Relaxed crystal structures

KOsF6 (R-3), relaxed in PBE:
{"group": "R-3", "cell": {"a": 7.784, "c": 7.691}, "sites": [["K", "3a", 0, 0, 0], ["Os", "3b", 0, 0, 0.5], ["F", "18f", 0.1, 0.2271, 0.647]]}

MnMoF6 (R-3), relaxed in PBE:
{"group": "R-3", "cell": {"a": 5.544, "c": 14.353}, "sites": [["Mn", "3a", 0, 0, 0], ["Mo", "3b", 0, 0, 0.5], ["F", "18f", 0.252, 0.3483, 0.0852]]}
